Relaxed structures from a DFT study of the Σ25 (534)[11-2] symmetric tilt grain boundary in fcc Ir

They can include metastable forms and reference structures, such as a clean host or a free molecule. Learned potentials proposed many of the starting structures, and made any amorphous part.

One form of the boundary (Ir90), relaxed in r2SCAN:
90
Lattice="4.7091 0 0 1.5697 11.0995 0 0 0 25.0625" pbc="T T T"
Ir 4.706 6.984 0.102
Ir 2.354 5.674 0.411
Ir 4.706 4.337 0.655
Ir 2.37 3.006 0.895
Ir 4.711 1.66 1.212
Ir 2.347 0.33 1.474
Ir 1.571 10.105 1.768
Ir 3.925 8.769 2.017
Ir 1.564 7.448 2.286
Ir 3.924 6.108 2.552
Ir 1.559 4.756 2.843
Ir 3.938 3.448 3.109
Ir 1.59 2.117 3.318
Ir 3.918 0.778 3.633
Ir 3.164 10.557 3.985
Ir 5.455 9.258 4.265
Ir 3.097 7.953 4.434
Ir 5.527 6.503 4.679
Ir 3.108 5.155 4.956
Ir 0.76 1.344 5.595
Ir 3.142 2.566 5.552
Ir 0.777 4.011 5.689
Ir 3.916 9.56 6.533
Ir 3.899 6.893 6.627
Ir 1.572 8.116 6.67
Ir 1.538 10.704 7.266
Ir 2.387 0.954 7.543
Ir 4.666 2.403 7.788
Ir 2.315 3.708 7.957
Ir 4.734 5.007 8.237
Ir 2.349 6.328 8.59
Ir 4.729 7.667 8.905
Ir 2.368 8.998 9.113
Ir 4.698 10.306 9.379
Ir 0.784 0.558 9.67
Ir 3.134 1.898 9.936
Ir 0.785 3.219 10.205
Ir 3.141 4.556 10.454
Ir 5.486 5.88 10.748
Ir 3.141 7.209 11.01
Ir 5.509 8.556 11.327
Ir 3.136 9.887 11.567
Ir 3.924 0.124 11.811
Ir 1.567 1.435 12.12
Ir 3.924 2.775 12.377
Ir 1.572 4.115 12.633
Ir 3.924 5.426 12.942
Ir 1.573 6.762 13.186
Ir 3.909 8.094 13.426
Ir 1.568 9.44 13.743
Ir 3.932 10.769 14.006
Ir 4.707 0.994 14.299
Ir 2.354 2.331 14.548
Ir 4.715 3.652 14.817
Ir 2.355 4.992 15.083
Ir 4.72 6.343 15.374
Ir 2.341 7.651 15.64
Ir 4.689 8.982 15.849
Ir 2.36 10.322 16.164
Ir 3.114 0.543 16.516
Ir 0.824 1.842 16.796
Ir 3.182 3.146 16.966
Ir 0.752 4.596 17.21
Ir 3.171 5.945 17.487
Ir 3.137 8.533 18.083
Ir 5.519 9.756 18.127
Ir 5.502 7.089 18.22
Ir 2.363 1.539 19.064
Ir 4.706 2.984 19.202
Ir 2.38 4.206 19.158
Ir 4.741 0.395 19.798
Ir 3.892 10.146 20.074
Ir 1.613 8.696 20.319
Ir 3.964 7.391 20.488
Ir 1.545 6.093 20.768
Ir 3.93 4.772 21.121
Ir 1.549 3.432 21.436
Ir 3.911 2.102 21.644
Ir 1.581 0.794 21.91
Ir 5.494 10.541 22.201
Ir 3.145 9.202 22.467
Ir 5.494 7.881 22.737
Ir 3.138 6.544 22.985
Ir 0.793 5.219 23.279
Ir 3.137 3.89 23.541
Ir 0.77 2.544 23.858
Ir 3.142 1.212 24.099
Ir 2.355 10.975 24.343
Ir 4.712 9.665 24.651
Ir 2.355 8.325 24.908

One form of the boundary (Ir178), relaxed in r2SCAN:
178
Lattice="9.4182 0 0 -3.1394 11.0995 0 0 0 24.8091" pbc="T T T"
Ir 0.386 9.423 0.15
Ir 5.102 9.424 0.144
Ir -1.97 8.101 0.442
Ir 2.759 8.113 0.385
Ir 0.359 6.748 0.666
Ir 5.104 6.769 0.654
Ir 2.742 5.417 0.957
Ir 7.436 5.407 0.992
Ir 0.367 4.088 1.239
Ir 5.114 4.068 1.22
Ir 2.766 2.748 1.492
Ir 7.456 2.756 1.479
Ir 0.368 1.411 1.8
Ir 5.102 1.441 1.778
Ir 2.767 0.087 2.115
Ir 7.469 0.115 2.162
Ir -2.789 9.891 2.422
Ir 1.933 9.932 2.4
Ir -0.45 8.589 2.625
Ir 4.282 8.605 2.593
Ir 1.904 7.285 2.681
Ir 6.707 7.186 2.872
Ir 4.447 5.818 2.999
Ir -0.424 5.813 3.112
Ir 1.886 4.41 3.367
Ir -0.401 3.202 3.745
Ir 1.973 1.894 3.795
Ir 6.638 2.003 3.802
Ir 4.322 3.236 3.758
Ir 6.69 4.681 3.941
Ir 0.402 10.287 4.68
Ir 5.09 10.258 4.702
Ir 2.734 6.262 4.791
Ir 0.4 7.539 4.843
Ir 5.047 7.554 4.854
Ir -1.948 8.801 4.896
Ir 2.736 8.898 4.857
Ir 1.137 0.265 5.518
Ir 5.866 0.317 5.538
Ir 3.573 1.649 5.797
Ir 8.276 1.636 5.767
Ir 1.154 3.104 5.961
Ir 5.854 3.103 6.017
Ir -1.192 4.381 6.232
Ir 3.525 4.32 6.323
Ir 5.945 5.693 6.5
Ir 1.154 5.67 6.676
Ir -1.171 7.023 6.848
Ir 3.591 7.044 7.005
Ir 5.919 8.349 7.162
Ir 1.194 8.373 7.158
Ir -1.165 9.676 7.364
Ir 3.549 9.687 7.386
Ir 1.174 11.008 7.649
Ir 5.875 11.001 7.648
Ir 1.962 1.229 7.922
Ir 6.678 1.241 7.944
Ir -0.392 2.573 8.169
Ir 4.325 2.562 8.227
Ir 1.954 3.883 8.474
Ir 6.682 3.904 8.486
Ir -0.412 5.225 8.758
Ir 4.333 5.237 8.759
Ir 6.678 6.565 9.006
Ir 1.961 6.576 9.051
Ir -0.381 7.911 9.303
Ir 4.344 7.925 9.379
Ir 6.691 9.245 9.583
Ir 1.983 9.252 9.586
Ir -0.389 10.575 9.822
Ir 4.322 10.574 9.843
Ir 0.391 0.79 10.108
Ir 5.103 0.79 10.124
Ir 2.742 2.106 10.368
Ir 7.462 2.123 10.389
Ir 0.387 3.451 10.637
Ir 5.113 3.462 10.646
Ir 2.749 4.78 10.912
Ir 7.465 4.791 10.936
Ir 0.386 6.11 11.202
Ir 5.113 6.115 11.207
Ir -1.96 7.446 11.455
Ir 2.737 7.45 11.467
Ir 0.384 8.799 11.704
Ir 5.126 8.81 11.765
Ir -1.947 10.125 12.042
Ir 2.761 10.124 12.037
Ir 3.542 0.336 12.327
Ir 8.252 0.353 12.33
Ir 1.177 1.676 12.548
Ir 5.893 1.677 12.555
Ir 3.519 2.987 12.789
Ir 8.249 2.998 12.846
Ir 1.175 4.33 13.058
Ir 5.92 4.352 13.07
Ir -1.157 5.693 13.397
Ir 3.537 5.682 13.362
Ir 1.165 7.032 13.624
Ir 5.912 7.012 13.644
Ir -1.177 8.344 13.883
Ir 3.513 8.351 13.897
Ir 1.176 9.658 14.182
Ir 5.91 9.688 14.205
Ir 3.512 11.013 14.52
Ir -1.19 10.984 14.566
Ir 4.346 1.168 14.805
Ir 9.068 1.209 14.827
Ir 1.997 2.494 14.997
Ir 6.729 2.51 15.03
Ir 4.375 3.814 15.086
Ir -0.428 3.913 15.276
Ir 1.832 5.281 15.403
Ir 6.703 5.286 15.517
Ir 4.393 6.69 15.771
Ir 6.68 7.898 16.15
Ir 1.957 7.863 16.163
Ir -0.36 9.097 16.207
Ir 4.306 9.205 16.199
Ir -0.411 6.418 16.345
Ir 1.189 0.841 17.107
Ir 5.876 0.813 17.085
Ir 5.878 3.56 17.247
Ir 3.545 4.838 17.196
Ir 3.543 2.201 17.261
Ir 8.227 2.298 17.3
Ir 1.232 3.546 17.258
Ir 0.413 10.782 17.943
Ir 5.141 10.835 17.923
Ir -1.997 9.464 18.172
Ir 2.706 9.45 18.202
Ir 0.425 7.996 18.421
Ir 5.125 7.995 18.365
Ir 7.47 6.718 18.636
Ir 2.754 6.779 18.728
Ir 0.334 5.406 18.904
Ir 5.125 5.429 19.081
Ir 7.449 4.077 19.252
Ir 2.688 4.056 19.409
Ir 5.084 2.727 19.562
Ir 0.36 2.75 19.566
Ir 2.73 1.413 19.791
Ir 7.444 1.423 19.768
Ir 0.404 0.098 20.052
Ir 5.105 0.092 20.053
Ir -0.399 9.859 20.349
Ir 4.317 9.871 20.326
Ir 1.954 8.537 20.631
Ir 6.67 8.526 20.574
Ir -0.403 7.195 20.891
Ir 4.325 7.217 20.878
Ir 1.946 5.863 21.164
Ir 6.691 5.875 21.162
Ir -0.399 4.535 21.411
Ir 4.317 4.524 21.456
Ir 6.66 3.189 21.708
Ir 1.935 3.174 21.783
Ir 4.296 1.847 21.991
Ir -0.412 1.854 21.988
Ir 1.957 0.525 22.247
Ir 6.668 0.524 22.226
Ir 1.176 10.31 22.529
Ir 5.888 10.309 22.513
Ir -1.183 8.976 22.794
Ir 3.537 8.994 22.773
Ir 5.892 7.649 23.041
Ir 1.165 7.638 23.051
Ir -1.186 6.309 23.34
Ir 3.529 6.32 23.317
Ir 1.165 4.985 23.611
Ir 5.893 4.99 23.607
Ir 3.542 3.65 23.871
Ir 8.239 3.654 23.86
Ir 5.895 2.3 24.109
Ir 1.153 2.29 24.17
Ir 3.517 0.975 24.442
Ir 8.226 0.974 24.447
Ir -1.973 10.747 24.734
Ir 2.737 10.764 24.732

One form of the boundary (Ir88), relaxed in r2SCAN:
88
Lattice="4.7091 0 0 1.5697 11.0995 0 0 0 24.539" pbc="T T T"
Ir 4.703 8.297 0.123
Ir 2.342 6.965 0.396
Ir 4.713 5.628 0.695
Ir 2.36 4.298 0.97
Ir 4.707 2.94 1.247
Ir 2.326 1.606 1.539
Ir 4.691 0.302 1.846
Ir 3.913 10.063 2.062
Ir 1.571 8.755 2.287
Ir 3.908 7.407 2.544
Ir 1.561 6.065 2.858
Ir 3.922 4.715 3.131
Ir 1.584 3.385 3.418
Ir 3.908 2.065 3.711
Ir 1.574 0.734 4.033
Ir 5.448 10.561 4.323
Ir 3.084 9.245 4.539
Ir 5.432 7.938 4.637
Ir 3.207 6.475 4.918
Ir 0.718 5.044 5.31
Ir 3.129 3.839 5.693
Ir 0.798 2.52 5.76
Ir 3.905 11.001 6.594
Ir 1.552 6.923 6.777
Ir 3.9 8.191 6.833
Ir 1.54 9.564 6.828
Ir 4.667 0.966 7.547
Ir 2.389 2.333 7.785
Ir 4.688 3.806 7.936
Ir 2.367 5.02 8.349
Ir 4.712 6.36 8.706
Ir 2.399 7.735 9.007
Ir 4.721 9.061 9.183
Ir 2.357 10.366 9.406
Ir 3.129 0.598 9.673
Ir 0.789 1.918 9.949
Ir 3.153 3.244 10.226
Ir 0.791 4.57 10.504
Ir 3.138 5.919 10.81
Ir 5.511 7.272 11.109
Ir 3.165 8.62 11.391
Ir 5.51 9.941 11.612
Ir 1.567 0.155 11.88
Ir 3.925 1.461 12.134
Ir 1.576 2.802 12.392
Ir 3.937 4.134 12.666
Ir 1.566 5.472 12.965
Ir 3.919 6.801 13.24
Ir 1.572 8.159 13.516
Ir 3.953 9.493 13.808
Ir 1.588 10.797 14.115
Ir 2.366 1.036 14.332
Ir 4.708 2.345 14.556
Ir 2.37 3.693 14.813
Ir 4.718 5.035 15.127
Ir 2.357 6.385 15.4
Ir 4.695 7.714 15.687
Ir 2.371 9.035 15.981
Ir 4.705 10.365 16.302
Ir 0.831 0.539 16.593
Ir 3.195 1.855 16.808
Ir 0.846 3.161 16.907
Ir 3.072 4.625 17.187
Ir 5.56 6.055 17.579
Ir 3.15 7.26 17.963
Ir 5.48 8.579 18.03
Ir 2.374 0.098 18.863
Ir 4.727 4.177 19.047
Ir 4.739 1.535 19.097
Ir 2.379 2.908 19.103
Ir 1.612 10.134 19.816
Ir 3.89 8.766 20.055
Ir 1.591 7.294 20.205
Ir 3.912 6.08 20.618
Ir 1.567 4.739 20.976
Ir 3.88 3.365 21.277
Ir 1.558 2.039 21.453
Ir 3.922 0.733 21.676
Ir 3.15 10.501 21.942
Ir 5.49 9.182 22.219
Ir 3.126 7.855 22.496
Ir 5.488 6.53 22.774
Ir 3.141 5.181 23.08
Ir 0.768 3.828 23.378
Ir 3.114 2.48 23.66
Ir 0.769 1.158 23.881
Ir 4.712 10.944 24.149
Ir 2.354 9.638 24.403

The cleaved cell (Ir90), relaxed in r2SCAN:
90
Lattice="4.7091 0 0 1.5697 11.0995 0 0 0 38.0625" pbc="T T F"
Ir 3.921 6.917 6.944
Ir 1.58 8.148 7.162
Ir 3.938 9.471 7.412
Ir 1.563 10.787 7.684
Ir 2.353 0.987 7.942
Ir 4.706 2.311 8.205
Ir 2.34 3.642 8.462
Ir 4.693 4.988 8.656
Ir 2.331 6.273 8.897
Ir 4.73 7.66 9.253
Ir 2.37 9.011 9.549
Ir 4.716 10.341 9.811
Ir 0.79 0.585 10.078
Ir 3.133 1.908 10.342
Ir 0.776 3.241 10.588
Ir 3.141 4.568 10.862
Ir 5.497 5.892 11.12
Ir 3.14 7.215 11.378
Ir 5.495 8.557 11.689
Ir 3.142 9.896 11.948
Ir 3.935 0.128 12.219
Ir 1.572 1.44 12.521
Ir 3.925 2.773 12.776
Ir 1.571 4.109 13.025
Ir 3.922 5.43 13.313
Ir 1.563 6.769 13.564
Ir 3.899 8.092 13.822
Ir 1.567 9.443 14.13
Ir 3.93 10.772 14.4
Ir 4.706 1.004 14.706
Ir 2.349 2.338 14.945
Ir 4.709 3.661 15.21
Ir 2.353 5.002 15.47
Ir 4.719 6.349 15.759
Ir 2.333 7.657 16.029
Ir 4.684 8.99 16.233
Ir 2.355 10.325 16.551
Ir 3.109 0.552 16.918
Ir 0.825 1.847 17.195
Ir 3.18 3.154 17.357
Ir 0.749 4.602 17.601
Ir 3.17 5.952 17.876
Ir 3.132 8.541 18.472
Ir 5.514 9.758 18.515
Ir 5.504 7.088 18.611
Ir 2.365 1.539 19.452
Ir 2.375 4.208 19.547
Ir 4.702 2.991 19.59
Ir 4.74 0.402 20.186
Ir 3.888 10.152 20.462
Ir 1.61 8.703 20.705
Ir 3.965 7.396 20.868
Ir 1.54 6.102 21.145
Ir 3.925 4.775 21.511
Ir 1.545 3.44 21.829
Ir 3.902 2.107 22.033
Ir 1.579 0.799 22.304
Ir 5.493 10.552 22.593
Ir 3.14 9.21 22.853
Ir 5.489 7.887 23.118
Ir 3.137 6.554 23.357
Ir 0.79 5.222 23.663
Ir 3.136 3.893 23.933
Ir 0.76 2.543 24.24
Ir 3.133 1.219 24.498
Ir 2.352 10.98 24.749
Ir 4.71 9.659 25.038
Ir 2.356 8.323 25.287
Ir 4.712 6.99 25.541
Ir 2.365 5.678 25.844
Ir 4.712 4.346 26.115
Ir 2.356 3.008 26.374
Ir 4.709 1.666 26.685
Ir 2.357 0.343 26.943
Ir 1.571 10.118 27.201
Ir 3.915 8.791 27.475
Ir 1.563 7.458 27.72
Ir 3.93 6.134 27.985
Ir 1.577 4.791 28.251
Ir 3.94 3.461 28.513
Ir 1.59 2.11 28.81
Ir 3.9 0.724 29.166
Ir 3.124 10.537 29.407
Ir 5.479 9.192 29.601
Ir 3.136 7.86 29.858
Ir 5.493 6.537 30.12
Ir 3.133 5.237 30.378
Ir 0.798 3.921 30.65
Ir 3.149 2.599 30.9
Ir 0.782 1.367 31.118

The cleaved cell (Ir90), relaxed in r2SCAN:
90
Lattice="4.7091 0 0 1.5697 11.0995 0 0 0 38.0625" pbc="T T F"
Ir 3.115 5.937 6.942
Ir 5.478 7.171 7.162
Ir 3.122 8.489 7.404
Ir 5.461 9.804 7.681
Ir 1.543 0.005 7.939
Ir 3.893 1.332 8.2
Ir 1.521 2.658 8.46
Ir 3.882 4.008 8.645
Ir 1.517 5.289 8.89
Ir 3.913 6.673 9.25
Ir 1.56 8.022 9.546
Ir 3.904 9.357 9.807
Ir 1.547 10.695 10.074
Ir 2.325 0.925 10.334
Ir 4.676 2.258 10.583
Ir 2.329 3.585 10.85
Ir 4.684 4.909 11.122
Ir 2.328 6.233 11.394
Ir 4.686 7.568 11.667
Ir 2.328 8.907 11.947
Ir 4.69 10.234 12.222
Ir 0.766 0.462 12.502
Ir 3.116 1.794 12.763
Ir 0.758 3.122 13.017
Ir 3.11 4.452 13.31
Ir 5.459 5.783 13.57
Ir 3.105 7.115 13.823
Ir 5.464 8.462 14.153
Ir 3.111 9.796 14.396
Ir 3.9 0.034 14.661
Ir 1.537 1.352 14.961
Ir 3.894 2.685 15.216
Ir 1.541 4.022 15.481
Ir 3.899 5.352 15.763
Ir 1.541 6.679 16.013
Ir 3.873 8.005 16.27
Ir 1.539 9.351 16.561
Ir 3.905 10.68 16.842
Ir 4.682 0.912 17.143
Ir 2.327 2.246 17.383
Ir 4.685 3.569 17.651
Ir 2.33 4.906 17.92
Ir 4.695 6.253 18.211
Ir 2.31 7.562 18.479
Ir 4.663 8.893 18.682
Ir 2.332 10.229 18.99
Ir 3.081 0.455 19.346
Ir 0.797 1.752 19.621
Ir 3.153 3.055 19.8
Ir 0.715 4.503 20.047
Ir 3.138 5.855 20.327
Ir 3.106 8.452 20.904
Ir 5.472 7.011 21.019
Ir 5.491 9.678 20.959
Ir 2.328 1.438 21.893
Ir 4.659 2.881 22.033
Ir 2.335 4.1 21.993
Ir 4.708 0.297 22.643
Ir 3.858 10.052 22.903
Ir 1.588 8.598 23.137
Ir 3.94 7.298 23.305
Ir 1.518 5.998 23.588
Ir 3.909 4.673 23.93
Ir 1.522 3.327 24.277
Ir 3.882 2 24.492
Ir 1.552 0.689 24.755
Ir 5.472 10.448 25.053
Ir 3.125 9.109 25.294
Ir 5.475 7.786 25.549
Ir 3.122 6.452 25.796
Ir 0.776 5.123 26.106
Ir 3.12 3.799 26.399
Ir 0.737 2.45 26.689
Ir 3.12 1.133 26.952
Ir 2.337 10.908 27.197
Ir 4.673 9.576 27.469
Ir 2.324 8.24 27.706
Ir 4.684 6.916 27.952
Ir 2.34 5.594 28.255
Ir 4.706 4.256 28.51
Ir 2.347 2.903 28.787
Ir 4.661 1.51 29.199
Ir 2.312 0.228 29.417
Ir 1.529 9.982 29.582
Ir 3.89 8.656 29.853
Ir 1.537 7.33 30.108
Ir 3.893 6.032 30.37
Ir 1.55 4.718 30.649
Ir 3.909 3.395 30.895
Ir 1.546 2.167 31.121
